Relaxed point defects in CsDySSe (P63mc)

Each is one defect in a periodic cell, named by the atoms that it adds and removes. Nearby atoms may have rearranged, and its site needn't be the most stable one. Unless it was free, the lattice is the bulk crystal's, which may come from another functional.

S in place of one Cs atom (Cs13Dy14S15Se14, charge -2, atomic moments summing to 0.7 μB), loosely relaxed in r2SCAN+rVV10:
56
Lattice="8.2447 7.1401 0 -2.0612 10.7102 0 0 0 16.3072" pbc="T T T"
Dy 2.054 3.562 0.008
Dy 4.127 7.154 0.007
Dy 2.042 10.708 0.002
S -0.006 2.37 1.448
S 6.185 5.936 1.435
S -0.01 9.512 1.442
S 2.067 13.094 1.447
S 6.175 13.095 1.439
S 2.057 5.952 1.457
S 4.112 9.521 1.456
Cs 4.129 11.921 3.931
Cs -0.044 4.719 3.958
Cs 4.158 4.799 3.966
Cs 6.233 8.299 3.971
Cs 2.018 8.361 3.961
Cs -0.009 11.917 3.986
Cs 6.185 15.5 3.987
Se 4.164 9.526 6.417
Se 1.997 5.936 6.452
Se 2.1 13.131 6.462
Se 6.16 13.11 6.501
Se 0.003 2.359 6.602
Se 6.238 5.993 6.593
Se -0.049 9.585 6.573
Dy 4.058 7.109 8.031
Dy 2.134 10.688 8.047
Dy 2.079 3.564 8.134
Dy -0.022 7.189 8.114
Dy 6.187 10.735 8.139
Dy 4.127 14.311 8.13
Dy -0.002 0.16 8.499
S 0.02 4.822 9.456
S 4.116 4.788 9.525
S 2.042 8.331 9.514
S 5.827 8.393 9.457
S 4.153 11.926 9.537
S 0.35 11.954 9.454
S 6.177 15.418 9.581
S -0.122 1.323 10.892
Cs 1.983 5.861 12.064
Cs 6.186 6.02 12.08
Cs 4.225 9.509 12.1
Cs -0.038 9.655 12.059
Cs 6.265 12.945 12.074
Cs 1.955 13.115 12.099
Se 4.121 4.769 14.731
Se 2.059 8.322 14.699
Se 4.112 11.898 14.718
Se 6.188 15.447 14.703
Se 0.006 4.736 14.751
Se 6.188 8.327 14.759
Se -0.002 11.906 14.757
Dy 0.001 7.123 16.304
Dy -2.06 10.709 16.289
Dy 6.185 10.695 16.304
Dy 4.124 14.279 16.304

S in place of one Dy atom (Cs14Dy13S15Se14, charge +1), loosely relaxed in r2SCAN+rVV10:
56
Lattice="8.2447 7.1401 0 -2.0612 10.7102 0 0 0 16.3072" pbc="T T T"
Dy 1.97 3.607 0.046
Dy 4.136 7.043 0.045
Dy 6.243 10.811 0.046
Dy 4 14.275 0.05
Dy 0.083 7.198 0.053
Dy 2.126 10.612 0.054
S -0.023 2.543 1.417
S 2.062 5.949 1.419
S 6.061 5.856 1.408
S 0.152 9.461 1.42
S 4.19 9.492 1.358
S 1.999 13.049 1.362
S 6.176 13.165 1.36
Cs 6.231 8.297 3.874
Cs -0.055 11.882 3.877
Cs 4.125 11.901 3.937
Cs 6.189 15.531 3.875
Cs 4.09 4.718 3.969
Cs -0.022 4.817 3.97
Cs 2.123 8.324 3.971
Se -0.004 2.388 6.516
Se 6.181 5.948 6.515
Se 2.061 5.953 6.541
Se 0.004 9.525 6.515
Se 4.143 9.525 6.522
Se 2.052 13.076 6.522
Se 6.173 13.111 6.524
Dy 0.001 0.003 8.093
Dy 2.056 3.567 8.11
Dy 4.134 7.139 8.109
Dy 0.002 7.153 8.109
Dy 2.07 10.706 8.106
Dy 6.188 10.72 8.108
Dy 4.116 14.281 8.107
S 4.121 4.747 9.549
S -0.006 4.774 9.549
S 2.082 8.335 9.549
S 6.197 8.331 9.548
S -0.001 11.893 9.544
S 6.183 15.481 9.545
S 4.126 11.903 9.566
Cs 0.004 2.42 12.005
Cs 6.149 5.933 12.005
Cs 2.064 5.954 12.047
Cs 0.031 9.5 12
Cs 4.195 9.502 12.042
Cs 2.006 13.044 12.041
Cs 6.175 13.164 12.039
Se 4.07 4.701 14.657
Se -0.021 4.832 14.656
Se 2.141 8.326 14.658
Se 4.13 11.911 14.663
Se 6.449 8.18 14.774
Se -0.263 11.735 14.773
Se 6.183 15.774 14.776
S -2.054 10.698 15.804

S in place of one Dy atom (Cs14Dy13S15Se14, charge -1), loosely relaxed in r2SCAN+rVV10:
56
Lattice="8.2447 7.1401 0 -2.0612 10.7102 0 0 0 16.3072" pbc="T T T"
Dy 6.243 10.759 0.039
Dy 1.98 3.571 0.058
Dy 4.159 7.076 0.054
Dy 0.058 7.202 0.066
Dy 2.099 10.62 0.075
Dy 4.043 14.307 0.075
S 2.062 5.94 1.412
S 4.193 9.52 1.421
S 2.02 13.043 1.415
S 6.163 13.149 1.411
S -0.011 2.631 1.501
S 5.96 5.822 1.519
S 0.234 9.401 1.518
Cs 6.259 8.303 3.831
Cs -0.069 11.859 3.83
Cs 6.184 15.552 3.829
Cs 4.123 11.907 3.925
Cs 4.002 4.675 3.963
Cs -0.017 4.895 3.955
Cs 2.2 8.266 3.964
Se 0.004 2.393 6.53
Se 6.17 5.955 6.527
Se 0.003 9.514 6.528
Se 4.151 9.526 6.549
Se 2.042 13.068 6.544
Se 6.167 13.118 6.546
Se 2.057 5.951 6.593
Dy -0.001 0.004 8.116
Dy 2.058 3.561 8.146
Dy 4.135 7.146 8.144
Dy -0.009 7.15 8.143
Dy 2.061 10.702 8.124
Dy 6.198 10.722 8.13
Dy 4.11 14.29 8.123
S 4.125 11.906 9.54
S 0.009 4.761 9.569
S 4.125 4.765 9.564
S 2.064 8.33 9.559
S 6.193 8.342 9.564
S 0.005 11.888 9.564
S 6.17 15.477 9.561
Cs 0.01 2.364 12.116
Cs 2.073 5.958 12.118
Cs 6.18 5.972 12.116
Cs -0.008 9.502 12.09
Cs 4.062 9.577 12.078
Cs 6.188 13.042 12.07
Cs 2.11 13.119 12.075
Se 6.065 8.4 14.636
Se 0.107 11.881 14.645
Se 4.089 4.74 14.694
Se 0.014 4.792 14.675
Se 2.083 8.323 14.685
Se 4.137 11.945 14.708
Se 6.181 15.389 14.656
S -2.02 10.692 14.808

S in place of one Dy atom (Cs14Dy13S15Se14, charge -3), relaxed in r2SCAN+rVV10:
56
Lattice="8.2447 7.1401 0 -2.0612 10.7102 0 0 0 16.3072" pbc="T T T"
Dy 2.078 3.515 0.012
Dy 4.196 14.286 0.004
S 2.133 5.97 1.342
S 4.174 9.519 1.386
S 2.069 13.002 1.406
S 6.211 13.052 1.403
S 0.232 9.348 1.515
S 0.144 2.77 1.689
S 5.897 5.644 1.693
Cs 6.3 8.282 3.734
Cs -0.011 11.794 3.773
Cs 4.151 11.898 3.822
Cs 6.2 15.5 3.77
Cs 3.868 4.587 3.9
Cs 0.023 5.035 3.911
Cs 2.252 8.243 3.852
Se 0.024 2.391 6.527
Se 6.171 5.954 6.519
Se 0.004 9.492 6.529
Se 4.159 9.507 6.525
Se 2.051 13.064 6.537
Se 6.175 13.104 6.542
Se 2.069 5.952 6.595
Dy 2.076 3.559 8.148
Dy -0.007 7.129 8.147
Dy 4.138 7.14 8.141
Dy -2.055 10.708 8.116
Dy 2.067 10.695 8.094
Dy 6.201 10.709 8.118
Dy 4.123 14.289 8.113
S 2.04 8.321 9.531
S 0.031 11.873 9.542
S 4.129 11.915 9.497
S 6.182 15.465 9.545
S 0.017 4.738 9.557
S 4.147 4.765 9.557
S 6.192 8.341 9.562
Cs 3.782 9.717 11.985
Cs 0.117 2.336 12.156
Cs 2.1 5.941 12.183
Cs 6.278 5.914 12.184
Cs 6.205 12.921 12.186
Cs 2.186 13.177 12.186
Cs -0.069 9.502 12.254
Se 5.713 8.647 14.146
Se 0.167 11.968 14.603
Se 6.203 15.272 14.619
Se 0.063 4.676 14.674
Se 4.202 4.791 14.684
Se 2.059 8.283 14.667
Se 4.153 11.88 14.742
S 6.909 7.879 15.825
Dy 4.298 7.115 16.303
Dy 0.009 7.17 16.286
Dy 6.304 10.555 16.299
Dy 2.005 10.677 16.263

S in place of one Dy atom (Cs14Dy13S15Se14, charge -2, atomic moments summing to 0.6 μB), loosely relaxed in r2SCAN+rVV10:
56
Lattice="8.2447 7.1401 0 -2.0612 10.7102 0 0 0 16.3072" pbc="T T T"
Dy 4.17 7.112 0.005
Dy -0.031 7.2 0.03
Dy 4.078 14.319 0.044
Dy 1.976 3.614 0.09
Dy 2.073 10.628 0.09
S 2.033 5.972 1.414
S 2.006 13.047 1.439
S 6.133 13.119 1.439
S -0.018 2.64 1.52
S 5.92 5.82 1.537
S 0.223 9.381 1.547
S 4.158 9.522 1.455
Cs 6.248 8.303 3.803
Cs -0.075 11.852 3.806
Cs 6.153 15.546 3.798
Cs 3.982 4.676 3.935
Cs -0.031 4.904 3.929
Cs 2.188 8.259 3.946
Cs 4.108 11.915 3.904
Se 0.01 2.391 6.545
Se 6.172 5.956 6.531
Se -0.001 9.51 6.542
Se 4.146 9.524 6.537
Se 2.043 13.076 6.544
Se 6.172 13.113 6.544
Se 2.058 5.948 6.588
Dy 0 0.001 8.135
Dy -0.008 7.141 8.146
Dy 4.135 7.152 8.146
Dy 2.064 10.703 8.121
Dy 6.194 10.712 8.127
Dy 4.119 14.291 8.122
Dy 2.066 3.565 8.153
S 2.061 8.328 9.543
S 4.129 11.899 9.518
S 0.01 4.749 9.559
S 4.138 4.781 9.555
S 6.192 8.345 9.561
S 0.016 11.889 9.564
S 6.171 15.465 9.561
Cs 2.208 13.186 12.042
Cs -0.014 9.474 12.12
Cs 3.991 9.592 12.129
Cs 6.184 12.944 12.103
Cs 0.001 2.319 12.197
Cs 2.062 5.955 12.156
Cs 6.238 6.028 12.235
Se 5.931 8.466 14.619
Se 0.283 12.034 14.565
Se 6.123 15.198 14.599
Se 4.075 4.748 14.693
Se 0.012 4.75 14.687
Se 2.008 8.329 14.704
Se 4.075 11.932 14.733
S -1.57 10.742 14.75
Dy 6.203 10.694 16.301

Se in place of one Cs atom (Cs13Dy14S14Se15, charge +1), relaxed in r2SCAN+rVV10:
56
Lattice="8.2447 7.1401 0 -2.0612 10.7102 0 0 0 16.3072" pbc="T T T"
Dy 2.013 3.7 0.015
Dy 4.023 7.05 0.002
Dy 6.247 10.907 0.001
Dy 6.183 17.808 0.049
S 6.162 5.996 1.347
S 4.231 9.487 1.298
S 0.038 9.604 1.341
S 1.993 13.054 1.26
S -0.016 2.403 1.35
S 2.046 6.022 1.42
S 6.171 13.196 1.393
Cs 4.14 4.746 3.983
Cs -0.01 4.773 3.994
Cs 6.182 8.344 3.988
Cs 2.063 8.368 4.004
Cs -0.01 11.932 3.973
Cs 4.104 11.914 3.968
Cs 6.196 15.506 3.988
Se -0.006 2.373 6.505
Se 2.07 5.948 6.483
Se 6.194 5.96 6.5
Se -0.01 9.537 6.506
Se 4.125 9.536 6.502
Se 2.052 13.09 6.498
Se 6.171 13.089 6.485
Dy 0.001 0.017 8.146
Dy 2.04 3.563 8.114
Dy 0.002 7.132 8.079
Dy 4.131 7.149 8.088
Dy 2.05 10.716 8.098
Dy 6.2 10.706 8.12
Dy 4.123 14.284 8.082
S 0.001 4.771 9.472
S 4.122 4.766 9.488
S 2.067 8.318 9.501
S 6.18 8.329 9.516
S 0.007 11.899 9.524
S 4.118 11.913 9.503
S 6.186 15.445 9.507
Cs 4.165 9.54 11.917
Cs 2.017 13.132 11.93
Cs 1.988 5.836 11.975
Cs 6.188 5.931 11.95
Cs 0.002 9.491 11.952
Cs 6.251 12.982 11.991
Se 0.008 1.515 13.102
Se 6.343 8.533 14.532
Se -0.147 12.061 14.543
Se 2.122 8.343 14.642
Se 4.108 11.92 14.649
Se 4.093 4.795 14.663
Se 0.012 4.852 14.715
Se 6.171 15.538 14.668
Dy -0.026 7.223 16.236
Dy 4.088 14.303 16.224
Dy 2.231 10.622 16.296

Se in place of one Cs atom (Cs13Dy14S14Se15, charge -1), loosely relaxed in r2SCAN+rVV10:
56
Lattice="8.2447 7.1401 0 -2.0612 10.7102 0 0 0 16.3072" pbc="T T T"
Dy 1.996 3.694 0.018
Dy 8.108 7.147 0.013
Dy 6.167 10.745 0.002
S -0.042 9.612 1.349
S 1.984 13.083 1.335
S -0.042 2.405 1.44
S 6.107 5.95 1.426
S 2.01 6.019 1.436
S 4.044 9.564 1.406
S 6.116 13.147 1.421
Cs 4.093 4.745 3.923
Cs -0.04 4.784 3.931
Cs 6.147 8.333 3.928
Cs 2.015 8.365 3.923
Cs -0.006 11.916 3.914
Cs 4.082 11.934 3.912
Cs 6.18 15.507 3.915
Se 0.003 2.38 6.461
Se 2.063 5.949 6.468
Se 6.19 5.941 6.471
Se -0.011 9.509 6.47
Se 4.113 9.528 6.455
Se 2.071 13.099 6.479
Se 6.166 13.107 6.468
Dy 0.017 0.016 8.106
Dy 2.063 3.557 8.107
Dy 0.007 7.127 8.087
Dy 4.137 7.144 8.081
Dy 2.054 10.704 8.081
Dy 6.197 10.705 8.075
Dy 4.126 14.289 8.098
S -0.006 4.757 9.443
S 6.183 8.342 9.441
S 0.034 11.886 9.42
S 4.146 4.777 9.506
S 2.085 8.305 9.499
S 4.139 11.882 9.48
S 6.192 15.455 9.507
Cs 0.056 9.468 12.012
Cs 4.251 9.483 12.044
Cs 2.16 13.11 12.017
Cs 1.954 5.68 12.065
Cs 6.35 6.19 12.071
Cs 6.26 12.963 12.052
Se 0.926 1.868 12.582
Se 4.089 4.797 14.689
Se 2.034 8.33 14.661
Se 4.098 11.91 14.689
Se -0.172 12.011 14.689
Se 6.139 15.498 14.685
Se -0.056 4.817 14.782
Se 6.121 8.377 14.781
Dy 2.076 10.69 16.248
Dy -0.064 7.192 16.285
Dy 4.076 7.168 16.277
Dy 4.07 14.296 16.259

Se in place of one Cs atom (Cs13Dy14S14Se15, charge -3), relaxed in r2SCAN+rVV10:
56
Lattice="8.2447 7.1401 0 -2.0612 10.7102 0 0 0 16.3072" pbc="T T T"
Dy 2.053 3.536 0.01
Dy 4.133 7.128 0.024
Dy 2.054 10.693 0.003
S -0.007 2.351 1.439
S 6.202 5.905 1.423
S -0.01 9.489 1.42
S 2.079 13.087 1.444
S 6.185 13.086 1.409
S 2.043 5.931 1.457
S 4.119 9.511 1.463
Cs 1.983 8.369 3.939
Cs 4.149 11.954 3.895
Cs -0.062 4.696 3.953
Cs 4.163 4.83 3.951
Cs 6.247 8.284 3.963
Cs -0.007 11.909 3.986
Cs 6.192 15.514 3.979
Se 4.141 9.565 6.316
Se 1.977 5.972 6.387
Se 2.123 13.167 6.398
Se 6.156 13.159 6.464
Se -0.005 2.338 6.602
Se 6.249 6.007 6.573
Se -0.068 9.603 6.565
Dy 4.068 7.137 7.964
Dy 2.123 10.707 7.994
Dy 2.076 3.602 8.055
Dy -0.026 7.23 8.09
Dy 6.168 10.765 8.068
Dy 4.127 14.356 8.108
Dy -0.01 0.274 8.783
S 5.808 8.462 9.322
S 0.361 12.025 9.34
S 0.012 4.84 9.402
S 4.1 4.811 9.478
S 2.067 8.342 9.472
S 4.132 11.947 9.501
S 6.18 15.436 9.61
Se -0.025 1.3 11.483
Cs 1.969 5.824 12.02
Cs 6.274 12.901 12.038
Cs 6.126 5.957 12.09
Cs 4.427 9.473 12.066
Cs 0.087 9.584 12.072
Cs 1.783 13.072 12.073
Se 0.011 4.717 14.746
Se 4.104 4.744 14.742
Se 2.099 8.297 14.716
Se 4.11 11.879 14.698
Se 6.198 15.42 14.686
Se 6.169 8.297 14.809
Se 0.024 11.88 14.807
Dy 0.01 7.104 16.283
Dy -2.053 10.689 16.259
Dy 6.187 10.672 16.291
Dy 4.128 14.261 16.28

Se in place of one Cs atom (Cs13Dy14S14Se15, charge -2, atomic moments summing to 0.7 μB), loosely relaxed in r2SCAN+rVV10:
56
Lattice="8.2447 7.1401 0 -2.0612 10.7102 0 0 0 16.3072" pbc="T T T"
Dy 2.056 3.555 0.002
Dy 4.132 7.143 0.003
S -0.001 2.364 1.441
S 6.191 5.926 1.429
S -0.007 9.507 1.431
S 4.114 9.514 1.449
S 2.072 13.09 1.441
S 6.176 13.091 1.429
S 2.059 5.945 1.454
Cs -0.047 4.714 3.946
Cs 2.021 8.361 3.949
Cs 4.132 11.92 3.921
Cs 4.163 4.799 3.955
Cs 6.242 8.294 3.957
Cs -0.005 11.923 3.973
Cs 6.188 15.496 3.974
Se 1.995 5.934 6.432
Se 4.176 9.527 6.404
Se 2.105 13.137 6.457
Se 6.162 13.113 6.495
Se 0.007 2.357 6.598
Se 6.248 5.994 6.585
Se -0.052 9.6 6.556
Dy 4.051 7.1 8.008
Dy 2.145 10.684 8.028
Dy 2.079 3.567 8.129
Dy -0.017 7.21 8.095
Dy 6.198 10.741 8.137
Dy 4.132 14.314 8.123
Dy 0.002 0.17 8.498
S 0.027 4.862 9.428
S 5.824 8.376 9.429
S 0.36 11.943 9.435
S 4.117 4.785 9.515
S 2.052 8.333 9.501
S 4.159 11.925 9.528
S 6.181 15.438 9.579
Se -0.149 1.502 11.016
Cs 1.981 5.844 12.057
Cs 6.177 5.995 12.084
Cs 4.245 9.495 12.09
Cs -0.019 9.64 12.057
Cs 6.28 12.926 12.065
Cs 1.952 13.104 12.093
Se 0.01 4.728 14.745
Se 4.117 4.759 14.723
Se 2.067 8.315 14.694
Se 4.117 11.892 14.707
Se 6.194 15.44 14.694
Se 6.185 8.318 14.756
Se 0.002 11.898 14.751
Dy 0.006 7.114 16.297
Dy -2.059 10.706 16.28
Dy 2.046 10.705 16.301
Dy 6.189 10.686 16.297
Dy 4.126 14.273 16.294

Se in place of one Dy atom (Cs14Dy13S14Se15, charge +1), loosely relaxed in r2SCAN+rVV10:
56
Lattice="8.2447 7.1401 0 -2.0612 10.7102 0 0 0 16.3072" pbc="T T T"
Dy 2.019 3.587 0
Dy 4.129 7.099 0.003
Dy 0.036 7.162 0.009
Dy 2.093 10.674 0.007
Dy 6.207 10.758 0.003
Dy 4.074 14.275 0.01
S -0.016 2.361 1.337
S 6.205 5.951 1.336
S -0.004 9.542 1.345
S 2.06 5.946 1.406
S 4.136 9.506 1.373
S 2.043 13.092 1.375
S 6.19 13.106 1.38
Cs -0.012 4.743 3.948
Cs 4.144 4.761 3.95
Cs 2.053 8.349 3.949
Cs 6.206 8.313 3.91
Cs -0.027 11.899 3.911
Cs 4.124 11.901 3.942
Cs 6.188 15.498 3.911
Se -0.006 2.383 6.52
Se 6.186 5.95 6.523
Se 2.059 5.952 6.512
Se 0 9.524 6.52
Se 4.129 9.521 6.52
Se 2.055 13.091 6.514
Se 6.182 13.101 6.515
Dy 0.004 0.004 8.11
Dy 2.058 3.572 8.112
Dy 0.005 7.144 8.113
Dy 4.124 7.136 8.113
Dy 2.066 10.714 8.112
Dy 6.187 10.72 8.114
Dy 4.12 14.276 8.113
S 4.123 4.749 9.547
S -0.002 4.769 9.55
S 2.076 8.338 9.547
S 6.19 8.33 9.542
S 0.001 11.901 9.546
S 6.187 15.476 9.54
S 4.126 11.9 9.566
Cs 0.002 2.405 12.027
Cs 6.168 5.932 12.023
Cs 2.063 5.953 12.05
Cs 0.019 9.513 12.027
Cs 4.188 9.498 12.056
Cs 2.009 13.052 12.053
Cs 6.182 13.16 12.051
Se 4.092 4.716 14.676
Se -0.017 4.809 14.67
Se 2.112 8.332 14.676
Se 4.131 11.912 14.662
Se 6.365 8.228 14.758
Se -0.178 11.791 14.757
Se 6.191 15.68 14.763
Se -2.057 10.709 16.096

Se in place of one Dy atom (Cs14Dy13S14Se15, charge -1), loosely relaxed in r2SCAN+rVV10:
56
Lattice="8.2447 7.1401 0 -2.0612 10.7102 0 0 0 16.3072" pbc="T T T"
Dy 0.022 7.039 0.044
Dy 4.102 14.249 0.042
Se 6.218 16.704 0.516
S 4.106 9.544 1.347
S 2.08 5.945 1.363
S 0.264 9.444 1.442
S 6.152 13.039 1.412
S 2.06 13.053 1.389
S 0.029 2.571 1.489
S 5.891 5.885 1.481
Cs 6.22 8.36 3.815
Cs -0.043 11.89 3.836
Cs 4.015 4.705 3.935
Cs 0.001 4.85 3.912
Cs 2.16 8.286 3.921
Cs 4.11 11.867 3.888
Cs 6.168 15.474 3.884
Se 0.003 2.399 6.506
Se 6.175 5.974 6.488
Se -0.006 9.525 6.498
Se 4.135 9.534 6.517
Se 2.049 13.088 6.517
Se 6.168 13.112 6.519
Se 2.056 5.965 6.552
Dy -0.004 0.024 8.102
Dy 2.057 3.575 8.125
Dy -0.008 7.157 8.12
Dy 4.129 7.163 8.117
Dy 2.06 10.716 8.106
Dy 6.193 10.721 8.112
Dy 4.114 14.304 8.1
S -0.001 4.772 9.546
S 4.129 4.785 9.521
S 2.052 8.34 9.533
S 6.185 8.348 9.535
S 0.008 11.907 9.527
S 4.136 11.922 9.513
S 6.174 15.494 9.532
Cs 2.092 5.933 12.094
Cs 6.183 6.007 12.1
Cs -0.023 9.587 12.076
Cs 4.036 9.588 12.086
Cs 6.211 13.131 12.064
Cs 2.132 13.157 12.08
Cs -0.004 2.348 12.156
Se 0.011 4.777 14.642
Se 1.955 8.31 14.639
Se 6.068 8.377 14.584
Se 0.109 11.952 14.585
Se 4.16 4.765 14.681
Se 4.201 11.958 14.666
Se 6.193 15.509 14.714
Dy 2.074 10.775 16.133
Dy 4.11 7.199 16.165
Dy 2.016 3.484 16.255
Dy 6.253 10.591 16.269

Se in place of one Dy atom (Cs14Dy13S14Se15, charge -3), relaxed in r2SCAN+rVV10:
56
Lattice="8.2447 7.1401 0 -2.0612 10.7102 0 0 0 16.3072" pbc="T T T"
Se -0.016 1.341 0.688
S 2.071 5.904 1.297
S 4.202 9.45 1.363
S 2.018 12.954 1.371
S 6.139 13.091 1.383
S 5.859 5.72 1.51
S 0.313 9.274 1.52
S 0.038 3.149 1.955
Cs 6.272 8.268 3.736
Cs -0.055 11.78 3.746
Cs 6.121 15.588 3.671
Cs 3.894 4.593 3.823
Cs 2.318 8.232 3.833
Cs 4.147 11.863 3.795
Cs -0.007 5.323 4.021
Se 0.009 2.411 6.477
Se 6.158 5.947 6.497
Se 0.004 9.476 6.48
Se 4.154 9.511 6.506
Se 2.039 13.058 6.499
Se 6.144 13.123 6.536
Se 2.086 5.959 6.587
Dy 2.062 3.552 8.117
Dy -0.01 7.138 8.139
Dy 4.138 7.149 8.131
Dy -2.057 10.71 8.075
Dy 2.063 10.691 8.083
Dy 6.194 10.71 8.098
Dy 4.101 14.281 8.097
S 0.006 4.733 9.533
S 4.129 4.762 9.522
S 2.045 8.323 9.522
S 6.204 8.334 9.518
S 0.014 11.873 9.509
S 4.13 11.889 9.479
S 6.165 15.472 9.512
Cs 2.069 5.886 12.141
Cs 3.923 9.602 12.093
Cs 2.261 13.142 12.083
Cs 0.025 2.255 12.2
Cs 6.206 5.912 12.186
Cs -0.073 9.452 12.177
Cs 6.206 12.939 12.154
Se 5.911 8.351 14.422
Se 0.303 11.891 14.435
Se 4.092 4.674 14.649
Se 2.014 8.234 14.62
Se 6.164 15.311 14.613
Se 0.028 4.652 14.666
Se 4.188 11.821 14.718
Dy 4.172 7.045 16.217
Dy 6.249 10.54 16.249
Dy 2.024 10.62 16.215
Dy 4.153 14.277 16.246
Dy 2.007 3.387 16.255
Dy -0.025 7.138 16.266

Se in place of one Dy atom (Cs14Dy13S14Se15, charge -2, atomic moments summing to 0.6 μB), loosely relaxed in r2SCAN+rVV10:
56
Lattice="8.2447 7.1401 0 -2.0612 10.7102 0 0 0 16.3072" pbc="T T T"
Se -0.035 1.343 0.099
S 2.032 5.894 1.325
S 4.214 9.489 1.375
S 2.013 13.004 1.362
S 6.153 13.081 1.38
S 5.91 5.771 1.526
S 0.272 9.355 1.523
S 0.01 2.817 1.833
Cs 6.213 8.232 3.835
Cs -0.003 11.781 3.835
Cs 4.126 11.88 3.841
Cs 6.164 15.543 3.757
Cs 3.939 4.609 3.876
Cs 2.251 8.216 3.878
Cs -0.011 5.059 3.997
Se 0.014 2.376 6.485
Se 6.169 5.926 6.495
Se 0.004 9.471 6.494
Se 4.145 9.51 6.52
Se 2.052 13.046 6.522
Se 6.154 13.098 6.53
Se 2.072 5.94 6.588
Dy 2.064 3.534 8.128
Dy -0.012 7.127 8.137
Dy 4.147 7.134 8.129
Dy -2.057 10.688 8.094
Dy 2.056 10.677 8.104
Dy 6.202 10.692 8.107
Dy 4.112 14.274 8.106
S 0.01 4.729 9.544
S 4.128 4.753 9.533
S 2.058 8.307 9.534
S 6.206 8.32 9.543
S 0.006 11.863 9.541
S 4.132 11.88 9.496
S 6.172 15.457 9.532
Cs 2.081 5.927 12.107
Cs 6.217 5.911 12.146
Cs 4.01 9.574 12.068
Cs 6.184 13.01 12.121
Cs 2.193 13.128 12.058
Cs 0.018 2.308 12.154
Cs -0.049 9.448 12.158
Se 5.973 8.333 14.511
Se 0.249 11.888 14.492
Se 4.097 4.725 14.65
Se 0.026 4.766 14.637
Se 2.065 8.267 14.648
Se 6.155 15.38 14.638
Se 4.149 11.862 14.696
Dy 2.014 3.481 16.216
Dy 6.223 10.675 16.223
Dy 4.144 7.045 16.304
Dy -0.041 7.211 16.263
Dy 2.055 10.629 16.283
Dy 4.147 14.319 16.259

Cs in place of one S atom (Cs15Dy14S13Se14, charge +1), relaxed in r2SCAN+rVV10:
56
Lattice="8.2447 7.1401 0 -2.0612 10.7102 0 0 0 16.3072" pbc="T T T"
Dy 4.167 7.226 0.01
Dy 1.957 10.709 0.006
Dy 4.12 14.276 0.014
S 2.086 5.826 1.386
S 6.257 5.97 1.411
S -0.098 9.486 1.403
S 4.11 9.558 1.416
S 6.217 12.956 1.389
S 2.038 13.101 1.401
Cs -0.01 2.543 1.502
Cs 4.141 4.729 3.923
Cs 2.058 8.321 3.875
Cs 4.129 11.918 3.908
Cs 6.145 15.438 3.926
Cs 6.025 8.231 4.092
Cs 0.151 11.789 4.075
Cs 0.01 5.012 4.152
Se -0.002 2.391 6.447
Se 2.093 5.977 6.546
Se 0.001 9.484 6.525
Se 4.091 9.53 6.527
Se 2.077 13.093 6.546
Se 6.171 5.928 6.552
Se 6.159 13.112 6.565
Dy 2.072 3.579 8.11
Dy 4.125 7.154 8.146
Dy -2.056 10.698 8.101
Dy 2.053 10.704 8.134
Dy 6.169 10.716 8.107
Dy 0.009 7.139 8.152
Dy 4.117 14.28 8.162
S 0.011 4.734 9.518
S 6.208 8.351 9.514
S -0.025 11.902 9.514
S 4.12 4.781 9.561
S 2.066 8.333 9.564
S 4.105 11.878 9.558
S 6.205 15.471 9.559
Cs 6.288 6.033 12.006
Cs 6.187 12.973 12.003
Cs 1.943 13.146 11.997
Cs -0.006 2.385 12.062
Cs 2.014 5.97 12.097
Cs 4.141 9.454 12.088
Cs 0.061 9.559 12.086
Se 4.356 4.933 14.545
Se 3.858 12.014 14.528
Se 6.233 15.21 14.536
Se 2.08 8.335 14.708
Se 0.005 4.653 14.762
Se 6.306 8.415 14.834
Se -0.135 11.958 14.801
Dy 2.474 3.758 15.999
Dy 5.754 10.918 16.015
Dy 6.194 17.39 16.002
Dy 0.06 7.036 16.301

Cs in place of one S atom (Cs15Dy14S13Se14, charge +3), relaxed in r2SCAN+rVV10:
56
Lattice="8.2447 7.1401 0 -2.0612 10.7102 0 0 0 16.3072" pbc="T T T"
Dy 0.072 7.027 0.002
Dy 4.188 7.257 0.007
Dy 1.924 10.704 0.007
Dy 4.125 14.278 0.052
S 2.121 5.848 1.364
S 6.287 6 1.365
S -0.116 9.515 1.373
S 4.167 9.622 1.367
S 6.176 12.968 1.36
S 1.961 13.155 1.362
Cs 0.004 2.391 1.568
Cs 4.146 4.737 4.005
Cs 2.061 8.326 3.966
Cs 4.128 11.931 4.007
Cs 6.151 15.458 4.007
Cs 0.001 4.979 4.194
Cs 5.996 8.223 4.188
Cs 0.185 11.787 4.19
Se -0.002 2.379 6.438
Se 2.091 5.973 6.541
Se 0.002 9.479 6.539
Se 4.082 9.535 6.54
Se 6.172 5.923 6.565
Se 2.085 13.097 6.565
Se 6.16 13.111 6.565
Dy 2.069 3.577 8.109
Dy 0.01 7.133 8.15
Dy 4.123 7.152 8.15
Dy -2.058 10.7 8.107
Dy 2.05 10.703 8.149
Dy 6.173 10.712 8.108
Dy 4.122 14.28 8.169
S 0.012 4.731 9.513
S 6.204 8.352 9.512
S -0.028 11.902 9.513
S 4.113 4.781 9.557
S 2.063 8.328 9.565
S 4.111 11.876 9.556
S 6.211 15.469 9.555
Cs 6.284 6.016 11.932
Cs 6.191 12.976 11.933
Cs 1.956 13.139 11.932
Cs -0.001 2.379 11.982
Cs 2.011 5.97 12.016
Cs 4.13 9.463 12.019
Cs 0.043 9.553 12.017
Se 4.392 4.947 14.558
Se 3.83 12.031 14.557
Se 6.218 15.155 14.559
Se 2.064 8.325 14.75
Se 0.012 4.617 14.816
Se 6.31 8.408 14.818
Se -0.128 11.961 14.803
Dy 2.463 3.805 15.932
Dy 5.774 10.932 15.94
Dy 6.194 17.386 15.945
